Relaxed structures from a DFT study of the aqueous equilibrium [V(H2O)6]²⁺ ⇌ [V(OH)(H2O)5]⁺ + H⁺

They can include metastable forms and fragments. Learned potentials proposed many of the starting structures.

A dissolved species (12 H, 6 O and 1 V atoms, charge +2, quartet), relaxed in B3LYP-D4 in a continuum of water:
19
pbc="F F F"
V 0.055 0.058 0.037
O 0.016 1.398 -1.652
O 0.186 -1.266 1.733
O 2.187 0.362 0.16
O 0.324 -1.595 -1.318
O -2.088 -0.158 -0.037
O -0.203 1.712 1.397
H 2.721 -0.326 0.589
H -0.516 2.206 -1.572
H -2.478 -0.915 0.429
H -0.234 -0.98 2.56
H 1.135 -2.121 -1.229
H -1.043 2.199 1.364
H -0.088 -2.189 1.608
H -0.207 1.025 -2.52
H 2.655 0.584 -0.661
H 0.492 2.39 1.412
H -0.398 -2.24 -1.389
H -2.514 -0.144 -0.91

A dissolved species (12 H, 6 O and 1 V atoms, charge +2, quartet), relaxed in B3LYP-D4 in a continuum of water:
19
pbc="F F F"
V -0.02 0.003 -0.06
O -1.509 1.429 0.573
O -1.467 -1.575 0.196
O -0.715 0.254 -2.087
O 0.676 -0.246 1.964
O 1.466 -1.42 -0.707
O 1.407 1.581 -0.412
H -1.346 1.922 1.394
H -1.787 2.095 -0.078
H -2.236 -1.398 0.762
H -1.137 -2.445 0.47
H -0.065 0.532 -2.752
H -1.205 -0.481 -2.491
H 0.025 -0.498 2.639
H 1.19 0.479 2.356
H 1.253 -1.978 -1.473
H 1.827 -2.024 -0.039
H 1.293 2.411 0.078
H 2.349 1.36 -0.334

A dissolved species (12 H, 6 O and 1 V atoms, charge +2, quartet), relaxed in B3LYP-D4 in a continuum of water:
19
pbc="F F F"
V -0.001 -0.002 -0.003
O -0.488 -0.441 2.054
O 0.184 -2.081 -0.552
O 0.581 0.538 -2.01
O -2.101 -0.121 -0.486
O 2.085 -0.002 0.554
O -0.263 2.098 0.428
H -0.349 2.345 1.363
H -1.393 -0.743 2.238
H 0.593 -0.172 -2.672
H -2.581 0.72 -0.558
H 1 -2.536 -0.286
H 2.323 0.375 1.418
H -0.539 -2.679 -0.299
H 2.711 0.387 -0.078
H 0.092 -1.053 2.535
H 0.385 2.719 0.056
H 0.117 1.279 -2.433
H -2.356 -0.632 -1.271

A dissolved species (12 H, 6 O and 1 V atoms, charge +2, quartet), relaxed in B3LYP-D4 in a continuum of water:
19
pbc="F F F"
V -0.005 -0.049 -0.036
O -0.174 1.167 -1.809
O 0.26 -1.336 1.676
O 2.125 0.302 -0.046
O 0.217 -1.795 -1.289
O -2.144 -0.328 -0.109
O -0.341 1.613 1.3
H 2.437 1.21 -0.194
H 0.532 1.811 -1.987
H -2.637 -0.242 0.723
H 0.037 -0.965 2.545
H 0.31 -1.635 -2.242
H -0.979 2.288 1.017
H -0.166 -2.208 1.652
H -1.005 1.653 -1.935
H 2.633 -0.026 0.713
H 0.441 2.106 1.599
H 0.925 -2.42 -1.062
H -2.466 -1.148 -0.517

A dissolved species with 12 outer waters (36 H, 18 O and 1 V atoms, charge +2, quartet), relaxed in B3LYP-D4 in a continuum of water:
55
pbc="F F F"
V 0.406 0.401 0.078
O 0.317 1.051 -2.009
O 0.567 -0.26 2.131
O 2.466 1.146 0.157
O 1.202 -1.449 -0.716
O -1.664 -0.29 0.021
O -0.31 2.356 0.705
H 2.982 0.629 0.824
H 0.14 2.023 -2.092
H -1.782 -1.223 0.328
H 0.032 0.248 2.798
H 1.709 -2.026 -0.084
H -1.16 2.319 1.197
H 0.356 -1.216 2.289
H 1.185 0.873 -2.432
H 2.897 0.983 -0.707
H 0.358 2.837 1.255
H 0.556 -2.032 -1.183
H -1.967 -0.308 -0.921
O -1.881 -0.478 -2.671
H -1.108 0.129 -2.697
H -2.522 -0.176 -3.358
O 1.931 3.355 1.819
H 2.183 4.246 1.532
H 2.353 2.747 1.177
O -0.285 3.666 -1.731
H -0.427 3.376 -0.801
H -1.16 3.928 -2.056
O -1.001 1.054 3.89
H -1.714 1.3 3.256
H -0.626 1.897 4.188
O 3.297 -0.412 2.216
H 3.816 -0.129 2.983
H 2.348 -0.306 2.462
O 2.854 0.063 -2.396
H 3.449 -0.268 -3.086
H 2.453 -0.724 -1.966
O -2.692 1.549 1.78
H -2.547 0.828 1.123
H -3.594 1.874 1.65
O -1.832 -2.98 0.506
H -2.689 -3.425 0.584
H -1.516 -3.141 -0.417
O 2.558 -2.908 1.116
H 3.003 -2.152 1.554
H 1.756 -3.061 1.664
O -3.725 0.266 -4.569
H -3.328 0.515 -5.419
H -4.259 1.036 -4.316
O -0.777 -2.852 -1.988
H -0.638 -3.504 -2.691
H -1.239 -2.078 -2.4
O 0.097 -2.921 2.404
H -0.646 -3.069 1.768
H -0.181 -3.304 3.249

A dissolved species with 12 outer waters (36 H, 18 O and 1 V atoms, charge +2, quartet), relaxed in B3LYP-D4 in a continuum of water:
55
pbc="F F F"
V 0.374 -0.134 0.386
O 1.003 1.219 -1.212
O -0.238 -1.509 1.945
O 2.461 -0.497 0.92
O 0.422 -1.835 -0.983
O -1.711 0.211 -0.102
O 0.329 1.545 1.765
H 2.657 -0.387 1.886
H 0.392 1.996 -1.335
H -2.271 -0.536 0.217
H -0.197 -1.107 2.841
H 1.217 -2.4 -0.806
H -0.389 2.189 1.567
H -1.169 -1.795 1.806
H 0.969 0.747 -2.078
H 3.037 0.167 0.471
H 1.181 2.047 1.874
H -0.355 -2.443 -1.007
H -1.895 0.336 -1.072
O -1.765 -3.51 -1.115
H -1.559 -4.453 -1.009
H -2.231 -3.447 -1.965
O 0.473 -0.442 -3.319
H 0.51 -1.134 -2.616
H 0.994 -0.77 -4.067
O -0.857 3.121 -1.716
H -1.295 3.204 -0.842
H -1.375 2.423 -2.176
O -2.758 -2.061 0.973
H -3.622 -2.298 1.342
H -2.566 -2.708 0.254
O 3.538 1.679 -0.346
H 2.683 1.659 -0.84
H 4.242 1.787 -1.002
O 0.243 0.125 4.096
H 0.139 0.81 3.393
H -0.278 0.422 4.857
O 2.785 2.587 2.188
H 3.188 2.389 1.316
H 3.015 1.812 2.743
O 2.921 0.091 3.531
H 2.033 0.04 3.956
H 3.535 -0.381 4.112
O 2.784 -2.955 -0.271
H 2.836 -2.139 0.28
H 2.726 -3.687 0.362
O -1.964 0.758 -2.722
H -2.754 0.507 -3.256
H -1.19 0.308 -3.124
O -4.204 0.024 -4.159
H -5.02 0.259 -3.689
H -4.284 0.468 -5.019
O -1.925 2.771 0.847
H -2.114 1.839 0.585
H -2.701 3.088 1.334

A dissolved species with 12 outer waters (36 H, 18 O and 1 V atoms, charge +2, quartet), relaxed in B3LYP-D4 in a continuum of water:
55
pbc="F F F"
V 0.577 0.343 -0.165
O 0.22 1.812 -1.736
O 1.04 -1.152 1.336
O 2.701 0.772 -0.188
O 0.91 -1.17 -1.685
O -1.555 -0.067 -0.036
O 0.26 1.895 1.338
H 3.201 0.067 -0.654
H -0.402 2.57 -1.571
H -1.833 -0.573 0.767
H 0.829 -0.814 2.233
H 1.858 -1.43 -1.736
H -0.659 2.247 1.28
H 0.517 -1.989 1.264
H -0.075 1.383 -2.57
H 2.892 1.615 -0.665
H 0.856 2.683 1.292
H 0.371 -2.007 -1.594
H -1.981 -0.494 -0.822
O -0.137 -5.569 2.691
H 0.318 -5.398 3.531
H -0.927 -6.075 2.942
O -0.486 0.017 -3.703
H 0.161 -0.516 -3.183
H -0.223 -0.057 -4.633
O -0.672 -3.276 1.26
H -1.334 -2.731 1.738
H -0.513 -4.083 1.804
O -0.062 0.206 3.485
H 0.09 0.985 2.902
H 0.187 0.473 4.382
O 1.869 4.099 1.085
H 1.38 4.934 1.163
H 2.589 4.169 1.732
O -2.514 -1.208 -2.303
H -3.43 -1.104 -2.602
H -1.946 -0.759 -2.974
O -0.753 -3.246 -1.469
H -1.524 -2.708 -1.744
H -0.819 -3.321 -0.486
O 2.66 3.194 -1.465
H 2.432 3.651 -0.627
H 1.803 2.822 -1.764
O 3.649 -1.455 -1.57
H 4.189 -1.379 -2.373
H 4.046 -2.181 -1.063
O -2.134 -1.224 2.369
H -1.502 -0.705 2.921
H -3.007 -1.115 2.773
O -2.382 2.403 0.809
H -3.136 2.419 1.416
H -2.318 1.484 0.455
O -1.372 3.923 -1.201
H -1.903 3.507 -0.482
H -2.006 4.131 -1.903

A dissolved species with 12 outer waters (36 H, 18 O and 1 V atoms, charge +2, quartet), relaxed in B3LYP-D4 in a continuum of water:
55
pbc="F F F"
V 0.26 0.094 0.524
O 0.051 1.467 -1.12
O 0.479 -1.331 2.172
O 2.391 0.37 0.566
O 0.52 -1.537 -0.888
O -1.909 -0.216 0.569
O 0.068 1.754 1.936
H 2.873 -0.369 0.137
H -0.507 2.269 -0.987
H -2.112 -0.98 1.157
H 0.6 -0.846 3.028
H 1.441 -1.894 -0.858
H -0.878 2.022 2.005
H -0.339 -1.875 2.265
H -0.244 1.032 -1.952
H 2.735 1.215 0.177
H 0.533 2.578 1.644
H -0.101 -2.298 -0.794
H -2.296 -0.468 -0.308
O -1.555 -3.325 -0.685
H -1.604 -4.174 -1.149
H -2.141 -2.703 -1.179
O 0.912 0.415 4.196
H 0.271 0.479 4.92
H 0.611 1.068 3.522
O 2.623 -3.084 2.002
H 2.278 -3.988 2.057
H 1.833 -2.501 2.1
O -2.603 2.239 1.519
H -2.59 1.31 1.184
H -3.382 2.324 2.089
O -1.365 3.713 -0.425
H -1.973 3.321 0.246
H -1.909 4.257 -1.013
O 3.195 2.791 -0.344
H 3.144 2.871 -1.308
H 2.441 3.327 -0.001
O -1.911 -2.613 1.916
H -1.864 -3.085 1.051
H -2.516 -3.113 2.484
O -2.789 -1.149 -1.822
H -3.659 -0.981 -2.214
H -2.112 -0.812 -2.463
O 0.201 -0.45 -5.738
H 0.277 -1.36 -6.066
H 1.072 -0.057 -5.909
O 3.134 -2.102 -0.459
H 3.083 -2.596 0.4
H 3.823 -2.527 -0.991
O 1.045 4.046 0.828
H 1.152 4.86 1.343
H 0.198 4.141 0.331
O -0.586 -0.286 -3.107
H -0.026 -0.868 -2.548
H -0.269 -0.373 -4.037

A dissolved species with 12 outer waters (36 H, 18 O and 1 V atoms, charge +2, quartet), relaxed in B3LYP-D4 in a continuum of water:
55
pbc="F F F"
V 0.497 0.18 0.139
O 1.178 1.598 -1.369
O -0.178 -1.222 1.662
O 2.505 -0.054 0.918
O 0.849 -1.457 -1.264
O -1.538 0.391 -0.601
O 0.222 1.809 1.561
H 2.876 -0.931 0.674
H 0.723 2.478 -1.355
H -2.111 -0.351 -0.284
H -0.042 -0.853 2.57
H 1.684 -1.919 -1.013
H -0.636 2.262 1.391
H 0.229 -2.121 1.641
H 1.107 1.236 -2.281
H 3.125 0.623 0.564
H 0.903 2.531 1.473
H 0.152 -2.162 -1.232
H -1.655 0.437 -1.589
O 2.966 -2.619 0.033
H 3.717 -3.17 -0.231
H 2.336 -3.202 0.519
O -2.637 -1.794 0.537
H -3.483 -1.954 1.02
H -1.933 -1.653 1.206
O 0.26 0.297 3.867
H -0.498 0.473 4.443
H 0.237 1.004 3.181
O -1.819 0.507 -3.273
H -2.041 1.401 -3.575
H -0.886 0.361 -3.555
O -0.013 4.004 -0.987
H -0.251 4.619 -1.696
H -0.855 3.754 -0.54
O -2.051 2.848 0.435
H -2.95 3.077 0.712
H -2.095 1.952 0.019
O 3.642 2.123 -0.297
H 4.432 2.238 -0.848
H 2.886 1.981 -0.914
O -5.043 -2.289 1.772
H -4.971 -2.898 2.524
H -5.467 -1.498 2.141
O 1.923 3.859 1.083
H 2.673 3.395 0.653
H 1.349 4.129 0.336
O 0.852 -0.002 -3.565
H 1.431 -0.25 -4.3
H 0.941 -0.704 -2.876
O 0.782 -3.754 1.195
H 0.136 -3.867 0.458
H 0.65 -4.505 1.793
O -0.993 -3.41 -0.877
H -1.75 -2.943 -0.442
H -1.37 -3.985 -1.56

A dissolved species with 12 outer waters (36 H, 18 O and 1 V atoms, charge +2, quartet), relaxed in B3LYP-D4 in a continuum of water:
55
pbc="F F F"
V 0.171 0.398 0.068
O 0.83 1.788 -1.472
O -0.481 -0.984 1.618
O 2.162 0.306 0.919
O 0.651 -1.28 -1.246
O -1.847 0.485 -0.746
O -0.231 2.065 1.416
H 2.59 -0.559 0.73
H 0.332 2.644 -1.513
H -2.404 -0.255 -0.409
H -0.403 -0.575 2.516
H 1.499 -1.685 -0.946
H -1.105 2.466 1.207
H -0.018 -1.861 1.643
H 0.811 1.385 -2.37
H 2.756 1.001 0.557
H 0.413 2.818 1.319
H -0.011 -2.018 -1.204
H -1.932 0.47 -1.74
O -2.859 -1.717 0.512
H -2.141 -1.5 1.153
H -3.663 -1.874 1.029
O 2.779 -2.264 0.176
H 2.145 -2.841 0.673
H 3.555 -2.805 -0.03
O 3.228 2.492 -0.349
H 2.502 2.283 -0.983
H 4.029 2.623 -0.877
O -0.2 0.636 3.778
H -0.232 1.316 3.066
H -0.984 0.798 4.323
O -2.042 0.427 -3.425
H -2.313 1.285 -3.786
H -1.092 0.33 -3.67
O 1.374 4.187 0.905
H 0.812 4.391 0.128
H 2.163 3.748 0.521
O -0.483 4.149 -1.229
H -1.328 3.878 -0.798
H -0.724 4.73 -1.965
O -1.106 -3.312 -0.861
H -1.898 -2.888 -0.456
H -1.43 -3.893 -1.565
O -2.515 2.957 0.172
H -2.505 2.048 -0.214
H -3.432 3.156 0.409
O 0.663 0.083 -3.604
H 0.763 -0.585 -2.884
H 1.28 -0.164 -4.309
O 0.64 -3.434 1.327
H 0.042 -3.654 0.581
H 0.54 -4.149 1.999
O 0.446 -5.359 3.273
H -0.44 -5.43 3.664
H 0.649 -6.258 2.968

A dissolved species (11 H, 6 O and 1 V atoms, charge +1, quartet), relaxed in B3LYP-D4 in a continuum of water:
18
pbc="F F F"
V -0.036 0.043 0.134
O 2.021 0.318 0.819
O -0.893 0.25 1.983
O -2.016 -0.276 -0.732
O 0.756 -0.124 -1.917
O 0.239 -2.106 0.411
O -0.142 2.201 -0.184
H -0.304 0.072 2.729
H -2.743 -0.3 -0.088
H 2.172 1.046 1.444
H 0.106 -2.677 -0.362
H -0.758 2.671 0.402
H 1.719 -0.203 -2.005
H 2.442 -0.457 1.225
H -0.301 -2.499 1.116
H -0.348 2.515 -1.079
H -2.303 0.351 -1.415
H 0.391 -0.825 -2.481

A dissolved species (11 H, 6 O and 1 V atoms, charge +1, quartet), relaxed in B3LYP-D4 in a continuum of water:
18
pbc="F F F"
V -0.039 -0.045 -0.138
O -1.776 -1.324 0.216
O -0.257 0.644 1.945
O 0.235 -0.636 -2.079
O 1.226 -1.684 0.558
O -1.417 1.545 -0.724
O 1.666 1.31 -0.32
H -1.754 -2.196 -0.211
H -0.476 -0.028 2.609
H -0.573 -0.887 -2.548
H -1.339 1.841 -1.645
H 1.76 -2.11 -0.132
H 2.06 1.339 -1.207
H -2.635 -0.944 -0.029
H 0.475 1.152 2.329
H 2.411 1.164 0.285
H 1.845 -1.498 1.283
H -1.41 2.358 -0.193

A dissolved species (11 H, 6 O and 1 V atoms, charge +1, quartet), relaxed in B3LYP-D4 in a continuum of water:
18
pbc="F F F"
V 0.053 0.135 -0.026
O -0.003 0.098 -2.211
O 0.542 2.119 0.128
O -0.471 -2.006 -0.074
O 0.116 -0.042 2.153
O 2.172 -0.383 -0.144
O -2.085 0.569 -0.053
H -0.689 -0.364 2.59
H -2.355 1.383 0.403
H 2.776 0.341 0.088
H 0.197 2.681 -0.579
H -0.128 -2.564 0.642
H -0.767 0.532 -2.624
H 2.475 -1.145 0.376
H -2.686 -0.12 0.272
H 0.34 0.784 2.613
H 0.774 0.467 -2.662
H -0.261 -2.486 -0.892

A dissolved species with 12 outer waters (35 H, 18 O and 1 V atoms, charge +1, quartet), relaxed in B3LYP-D4 in a continuum of water:
54
pbc="F F F"
V -0.475 -0.061 -0.152
O -2.283 -1.281 0.048
O -0.94 0.817 1.822
O -0.094 -0.837 -2.085
O 0.652 -1.563 0.932
O -1.596 1.557 -1.127
O 1.338 1.176 -0.234
H -2.203 -2.229 -0.246
H -1.507 0.207 2.355
H -0.843 -0.626 -2.662
H -1.125 1.98 -1.894
H 0.996 -2.393 0.516
H 1.73 1.123 -1.138
H -3.014 -0.887 -0.488
H -0.197 1.113 2.401
H 2.007 0.813 0.399
H 1.434 -1.136 1.352
H -1.795 2.286 -0.493
O 2.672 0.054 1.845
H 2.309 0.707 2.484
H 3.635 -0.042 2.032
O -1.89 3.238 1.002
H -2.705 3.616 1.365
H -1.723 2.398 1.493
O 0.919 3.65 0.996
H -0.057 3.731 0.997
H 1.084 2.855 0.44
O 1.184 1.961 3.137
H 1.129 2.351 4.022
H 1.152 2.714 2.492
O -2.006 -3.853 -0.718
H -1.289 -3.789 -1.399
H -2.784 -4.179 -1.194
O -0.195 2.693 -3.144
H -0.629 2.663 -4.009
H 0.565 2.064 -3.209
O 0.113 -3.37 -2.33
H 0.054 -2.339 -2.285
H 0.254 -3.613 -3.256
O 1.729 0.784 -2.876
H 1.051 0.046 -2.658
H 2.427 0.396 -3.422
O -2.618 -1.102 2.768
H -3.507 -0.809 3.019
H -2.664 -1.275 1.797
O -3.984 0.237 -1.455
H -3.186 0.815 -1.501
H -4.13 -0.07 -2.362
O 1.662 -3.833 -0.186
H 1.33 -4.622 0.268
H 1.153 -3.79 -1.036
O 5.376 -0.286 2.263
H 5.599 -0.595 3.156
H 5.884 0.535 2.158

A dissolved species with 12 outer waters (35 H, 18 O and 1 V atoms, charge +1, quartet), relaxed in B3LYP-D4 in a continuum of water:
54
pbc="F F F"
V -0.216 -0.275 -0.461
O -2.044 -1.487 -0.323
O -0.449 0.547 1.578
O 0.07 -0.901 -2.459
O 0.86 -2.038 0.239
O -1.479 1.371 -1.053
O 1.606 0.948 -0.588
H -1.815 -2.42 -0.547
H -1.178 0.058 2.032
H -0.156 -1.834 -2.58
H -1.568 1.571 -2.002
H 1.823 -2.074 0.015
H 2.076 0.685 -1.413
H -2.723 -1.21 -0.993
H -0.706 1.502 1.522
H 2.267 0.743 0.131
H 0.765 -2.262 1.197
H -1.395 2.199 -0.529
O -1.72 0.527 -3.663
H -0.974 -0.063 -3.291
H -1.601 0.566 -4.622
O 3.455 -1.913 -0.567
H 3.966 -2.712 -0.763
H 3.28 -1.469 -1.436
O 1.503 3.679 -0.148
H 1.447 4.164 -0.986
H 1.57 2.728 -0.406
O -2.372 5.172 2.166
H -2.557 4.989 3.101
H -3.247 5.309 1.769
O 3.464 0.246 1.23
H 3.612 -0.609 0.776
H 2.911 0.045 2.019
O -3.742 -0.738 -2.315
H -4.395 -0.077 -2.041
H -3.101 -0.246 -2.887
O -0.958 3.138 0.934
H -0.094 3.506 0.63
H -1.455 3.867 1.374
O 2.58 -0.488 -2.703
H 1.578 -0.714 -2.735
H 2.878 -0.339 -3.612
O 0.368 -2.517 2.878
H 0.7 -3.305 3.333
H 0.881 -1.752 3.233
O -0.842 -3.886 -0.908
H -0.988 -4.64 -0.316
H -0.09 -3.387 -0.512
O 1.601 -0.119 3.247
H 1.64 0.407 4.059
H 0.867 0.264 2.703
O -2.189 -1.356 2.476
H -2.313 -1.504 1.513
H -1.402 -1.897 2.702

A dissolved species with 12 outer waters (35 H, 18 O and 1 V atoms, charge +1, quartet), relaxed in B3LYP-D4 in a continuum of water:
54
pbc="F F F"
V 0.049 0.232 -0.447
O -1.931 -0.696 -0.552
O -0.366 0.937 1.555
O 0.516 -0.418 -2.41
O 0.799 -1.648 0.397
O -0.748 2.13 -1.194
O 2.039 1.107 -0.224
H -1.955 -1.606 -0.956
H 0.165 0.694 2.345
H -0.203 -0.27 -3.041
H -0.147 2.622 -1.815
H 0.943 -2.3 -0.329
H 2.514 1.109 -1.083
H -2.563 -0.137 -1.062
H -0.669 1.865 1.647
H 2.567 0.564 0.406
H 1.677 -1.478 0.819
H -0.974 2.745 -0.458
O 0.992 3.343 -2.86
H 1.615 2.588 -3.016
H 0.624 3.556 -3.731
O -3.329 1.348 -1.674
H -2.439 1.77 -1.731
H -3.743 1.447 -2.544
O 0.775 -2.931 -1.992
H 0.725 -1.947 -2.283
H 1.426 -3.374 -2.554
O -0.698 -2.186 2.711
H -1.546 -1.715 2.562
H -0.236 -2.116 1.845
O 2.96 -0.646 1.678
H 3.82 -1.055 1.929
H 2.453 -0.492 2.506
O -3.933 1.874 1.035
H -3.691 1.019 1.45
H -3.883 1.695 0.071
O -1.898 -3.174 -1.619
H -2.093 -3.847 -0.95
H -0.928 -3.255 -1.797
O 5.385 -1.772 2.36
H 6.121 -1.389 1.858
H 5.431 -2.723 2.171
O 1.024 -0.263 3.61
H 0.994 -0.039 4.552
H 0.391 -1.014 3.477
O 2.517 1.098 -2.923
H 3.138 0.741 -3.574
H 1.742 0.432 -2.834
O -1.626 3.313 1.125
H -1.7 4.205 1.496
H -2.531 2.904 1.169
O -3.062 -0.736 1.935
H -3.83 -1.328 1.92
H -2.681 -0.784 1.021

A dissolved species with 12 outer waters (35 H, 18 O and 1 V atoms, charge +1, quartet), relaxed in B3LYP-D4 in a continuum of water:
54
pbc="F F F"
V -0.273 -0.142 -0.224
O -2.108 -1.279 0.197
O 0.084 -0.047 1.943
O -0.616 -0.191 -2.308
O 0.924 -1.978 -0.328
O -1.482 1.672 -0.026
O 1.536 1.043 -0.598
H -1.93 -2.241 0.075
H -0.761 -0.135 2.444
H -0.978 -1.043 -2.608
H -1.964 1.835 -0.869
H 1.554 -2.04 -1.096
H 1.818 0.922 -1.537
H -2.846 -1.076 -0.433
H 0.548 0.761 2.282
H 2.313 0.837 -0.022
H 1.483 -2.057 0.486
H -0.91 2.458 0.12
O -2.438 -0.617 2.847
H -2.513 -0.88 1.899
H -3.024 0.149 2.943
O 1.556 3.269 5.148
H 0.915 2.862 5.753
H 2.409 3.177 5.602
O 2.666 -2.066 -2.393
H 2.405 -1.225 -2.847
H 2.476 -2.772 -3.029
O -2.236 -2.712 -2.931
H -1.882 -3.174 -2.143
H -2.931 -2.124 -2.572
O -3.964 -0.78 -1.727
H -3.662 0.092 -2.087
H -4.917 -0.704 -1.573
O 1.562 2.109 2.652
H 1.262 2.785 2.005
H 1.553 2.53 3.544
O -2.594 1.411 -2.499
H -1.77 0.795 -2.548
H -2.61 1.943 -3.307
O 3.412 0.61 1.334
H 4.307 0.976 1.284
H 2.898 1.213 1.927
O 0.627 3.416 0.394
H 0.85 4.254 -0.038
H 1.086 2.706 -0.117
O -1.135 -3.726 -0.524
H -0.264 -3.267 -0.43
H -1.059 -4.573 -0.06
O 2.219 -1.823 2.072
H 1.403 -1.312 2.273
H 2.853 -1.107 1.853
O 1.706 0.32 -3.204
H 0.72 0.116 -2.973
H 1.72 0.833 -4.024

A dissolved species with 12 outer waters (35 H, 18 O and 1 V atoms, charge +1, quartet), relaxed in B3LYP-D4 in a continuum of water:
54
pbc="F F F"
V -0.474 -0.416 -0.309
O -2.2 -1.697 -0.046
O -0.671 0.133 1.804
O -0.268 -1.007 -2.334
O 0.883 -2.025 0.34
O -1.766 1.244 -0.906
O 1.275 0.905 -0.525
H -2.058 -2.644 -0.293
H -1.068 -0.564 2.389
H -1.114 -1.03 -2.803
H -1.436 1.777 -1.678
H 1.08 -2.607 -0.433
H 1.496 0.987 -1.485
H -2.967 -1.37 -0.568
H 0.144 0.446 2.261
H 2.056 0.501 -0.084
H 1.734 -1.636 0.65
H -1.86 1.882 -0.154
O 1.627 1.247 2.845
H 1.486 2.084 2.332
H 1.719 1.502 3.774
O -1.738 2.692 1.413
H -0.836 3.069 1.296
H -1.54 1.799 1.769
O -1.757 -1.832 3.322
H -1.497 -1.789 4.255
H -1.282 -2.618 2.956
O -0.829 2.623 -3.042
H -0.014 2.093 -3.227
H -0.51 3.503 -2.792
O -0.38 -3.802 1.991
H 0.187 -3.171 1.482
H 0.232 -4.382 2.469
O 0.654 -3.379 -1.984
H 0.298 -2.46 -2.261
H 1.25 -3.685 -2.681
O -1.535 -4.316 -0.547
H -1.157 -4.37 0.356
H -0.757 -4.134 -1.121
O -4.063 -0.192 -1.412
H -4.155 -0.356 -2.363
H -3.315 0.446 -1.333
O 2.953 -0.447 1.179
H 2.644 0.127 1.921
H 3.912 -0.536 1.27
O 1.224 0.86 -3.22
H 1.848 0.592 -3.909
H 0.639 0.044 -2.987
O 2.51 5.383 0.386
H 3.461 5.191 0.365
H 2.316 5.735 -0.498
O 0.978 3.172 1.04
H 1.108 2.484 0.347
H 1.533 3.943 0.78

A dissolved species with 12 outer waters (35 H, 18 O and 1 V atoms, charge +1, quartet), relaxed in B3LYP-D4 in a continuum of water:
54
pbc="F F F"
V 0.001 -0.019 0.062
O -1.507 -1.461 0.742
O -0.352 1.139 1.891
O 0.384 -1.123 -1.697
O 1.566 -1.156 1.111
O -1.545 1.147 -0.952
O 1.495 1.482 -0.556
H -1.196 -2.401 0.757
H -0.739 0.607 2.621
H -0.419 -1.339 -2.202
H -1.375 1.339 -1.909
H 1.821 -1.913 0.532
H 1.713 1.33 -1.509
H -2.313 -1.424 0.175
H 0.42 1.645 2.26
H 2.331 1.351 -0.051
H 1.259 -1.585 1.954
H -1.693 2.014 -0.496
O 1.54 0.646 -3.117
H 2.253 0.315 -3.681
H 1.133 -0.163 -2.619
O -0.365 -3.921 0.956
H 0.36 -3.833 0.285
H -0.813 -4.759 0.772
O -1.579 -0.81 3.388
H -1.801 -1.102 2.472
H -2.412 -0.793 3.883
O 3.401 0.839 1.302
H 4.34 0.611 1.236
H 2.9 -0.012 1.336
O 0.598 -2.557 3.227
H 0.225 -3.195 2.581
H -0.17 -2.005 3.487
O -2.084 -1.288 -3.473
H -1.792 -0.369 -3.645
H -2.682 -1.204 -2.703
O -1.718 3.288 0.722
H -0.886 3.763 0.504
H -1.401 2.589 1.335
O 1.764 2.67 2.623
H 2.473 2.101 2.254
H 1.58 3.318 1.91
O -3.456 -0.791 -1.038
H -2.962 0.063 -0.996
H -4.384 -0.582 -0.859
O 0.932 4.04 0.278
H 1.153 3.191 -0.176
H 1.37 4.739 -0.23
O 1.581 -3.154 -0.744
H 2.211 -3.575 -1.346
H 1.107 -2.395 -1.258
O -1.022 1.354 -3.613
H -1.2 2.132 -4.161
H -0.042 1.215 -3.626
